Relaxed crystal structures

Ba4SiP4 (P-43n), relaxed in r2SCAN+rVV10:
{"group": "P-43n", "cell": {"a": 13.02}, "sites": [["Ba", "8e", 0.1462, 0.1462, 0.1462], ["Ba", "24i", 0.093, 0.3538, 0.8668], ["Si", "2a", 0, 0, 0], ["Si", "6c", 0.25, 0.5, 0], ["P", "8e", 0.3984, 0.3984, 0.3984], ["P", "24i", 0.101, 0.3462, 0.6086]]}

Sr4GeAs4 (P-43n), relaxed in r2SCAN+rVV10:
{"group": "P-43n", "cell": {"a": 12.785}, "sites": [["Sr", "8e", 0.1436, 0.1436, 0.1436], ["Sr", "24i", 0.0977, 0.3566, 0.8686], ["Ge", "2a", 0, 0, 0], ["Ge", "6c", 0.25, 0.5, 0], ["As", "8e", 0.3896, 0.3896, 0.3896], ["As", "24i", 0.1084, 0.3541, 0.6196]]}

Sr4SiP4 (P-43n), relaxed in r2SCAN+rVV10:
{"group": "P-43n", "cell": {"a": 12.406}, "sites": [["Sr", "8e", 0.146, 0.146, 0.146], ["Sr", "24i", 0.0945, 0.3543, 0.8669], ["Si", "2a", 0, 0, 0], ["Si", "6c", 0.25, 0.5, 0], ["P", "8e", 0.3942, 0.3942, 0.3942], ["P", "24i", 0.1041, 0.3499, 0.6142]]}

Ba4SiAs4 (P-43n), relaxed in r2SCAN+rVV10:
{"group": "P-43n", "cell": {"a": 13.325}, "sites": [["Ba", "8e", 0.145, 0.145, 0.145], ["Ba", "24i", 0.0949, 0.3551, 0.8678], ["Si", "2a", 0, 0, 0], ["Si", "6c", 0.25, 0.5, 0], ["As", "8e", 0.3961, 0.3961, 0.3961], ["As", "24i", 0.1029, 0.3483, 0.6115]]}

Ba4GeP4 (P-43n), relaxed in r2SCAN+rVV10:
{"group": "P-43n", "cell": {"a": 13.096}, "sites": [["Ba", "8e", 0.1451, 0.1451, 0.1451], ["Ba", "24i", 0.0949, 0.3549, 0.8675], ["Ge", "2a", 0, 0, 0], ["Ge", "6c", 0.25, 0.5, 0], ["P", "8e", 0.3956, 0.3956, 0.3956], ["P", "24i", 0.1035, 0.3489, 0.6119]]}

Sr4SiAs4 (P-43n), relaxed in r2SCAN+rVV10:
{"group": "P-43n", "cell": {"a": 12.713}, "sites": [["Sr", "8e", 0.1447, 0.1447, 0.1447], ["Sr", "24i", 0.0963, 0.3556, 0.8678], ["Si", "2a", 0, 0, 0], ["Si", "6c", 0.25, 0.5, 0], ["As", "8e", 0.3922, 0.3922, 0.3922], ["As", "24i", 0.1059, 0.3517, 0.6166]]}

Ba4GeAs4 (P-43n), relaxed in r2SCAN+rVV10:
{"group": "P-43n", "cell": {"a": 13.398}, "sites": [["Ba", "8e", 0.1437, 0.1437, 0.1437], ["Ba", "24i", 0.0969, 0.3563, 0.8685], ["Ge", "2a", 0, 0, 0], ["Ge", "6c", 0.25, 0.5, 0], ["As", "8e", 0.3936, 0.3936, 0.3936], ["As", "24i", 0.1053, 0.3507, 0.6145]]}
